Relaxed crystal structures

Ca3CoTc4O12 (Pm), relaxed in r2SCAN+U:
{"group": "Pm", "cell": {"a": 5.467, "b": 7.708, "c": 5.36, "beta": 90.32}, "sites": [["Co", "1a", 0.05, 0, 0.99], ["Ca", "1a", 0.5776, 0, 0.4819], ["Ca", "1b", 0.9738, 0.5, -0.0061], ["Ca", "1b", 0.4738, 0.5, 0.4685], ["Tc", "2c", 0.0296, 0.2482, 0.4805], ["Tc", "2c", 0.5222, 0.2476, -0.021], ["O", "1a", 0.4414, 0, 0.0612], ["O", "1a", 1.0001, 0, 0.3618], ["O", "1b", 0.5635, 0.5, 0.892], ["O", "1b", 0.0424, 0.5, 0.5731], ["O", "2c", 0.3406, 0.2147, 0.6637], ["O", "2c", 0.8451, 0.1854, 0.8002], ["O", "2c", 0.7241, 0.2881, 0.287], ["O", "2c", 0.2298, 0.3044, 0.1799]]}

K2CoFeO4 (I-4), relaxed in r2SCAN+U:
{"group": "I-4", "cell": {"a": 5.74, "c": 7.385}, "sites": [["Co", "2a", 0, 0, 0], ["Fe", "2c", 0, 0.5, 0.25], ["K", "2b", 0, 0, 0.5], ["K", "2d", 0, 0.5, 0.75], ["O", "8g", 0.1283, 0.2562, 0.1162]]}

Cs2NiCoO4 (C2), relaxed in r2SCAN+U:
{"group": "C2", "cell": {"a": 8.435, "b": 7.811, "c": 6.002, "beta": 133.49}, "sites": [["Cs", "2a", 0, 0, 0], ["Cs", "2b", 0, 0.253, 0.5], ["Ni", "2a", 0, 0.5014, 0], ["Co", "2b", 0, 0.7597, 0.5], ["O", "4c", 0.0728, 0.6337, 0.8096], ["O", "4c", 0.2283, 0.8946, 0.6497]]}

Cs3Co3FeO8 (P2), relaxed in r2SCAN+U:
{"group": "P2", "cell": {"a": 5.855, "b": 8.397, "c": 5.83, "beta": 89.7}, "sites": [["Co", "1a", 0, 0, 0], ["Fe", "1d", 0.5, 0.4923, 0.5], ["Co", "1c", 0.5, 0.2397, 0], ["Co", "1b", 0, 0.7437, 0.5], ["Cs", "1a", 0, 0.4529, 0], ["Cs", "1d", 0.5, 0.0345, 0.5], ["Cs", "1c", 0.5, 0.746, 0], ["O", "2e", 0.2628, 0.1003, 0.044], ["O", "2e", 0.9526, 0.8584, 0.2489], ["O", "2e", 0.7503, 0.6247, 0.5483], ["O", "2e", 0.4541, 0.3737, 0.7583]]}

Cs3Co3FeO8 (P-4), relaxed in r2SCAN+U:
{"group": "P-4", "cell": {"a": 5.898, "c": 8.205}, "sites": [["Cs", "1a", 0, 0, 0], ["Cs", "2g", 0, 0.5, 0.2828], ["Co", "1c", 0.5, 0.5, 0], ["Co", "2g", 0, 0.5, 0.7441], ["Fe", "1b", 0, 0, 0.5], ["O", "4h", 0.0493, 0.2403, 0.6379], ["O", "4h", 0.2502, 0.5525, 0.883]]}

Cs3Co3FeO8 (P-4), relaxed in PBE+U:
{"group": "P-4", "cell": {"a": 5.953, "c": 8.283}, "sites": [["Cs", "1a", 0, 0, 0], ["Cs", "2g", 0, 0.5, 0.2881], ["Co", "1c", 0.5, 0.5, 0], ["Co", "2g", 0, 0.5, 0.7448], ["Fe", "1b", 0, 0, 0.5], ["O", "4h", 0.0514, 0.2409, 0.6369], ["O", "4h", 0.251, 0.5563, 0.8818]]}
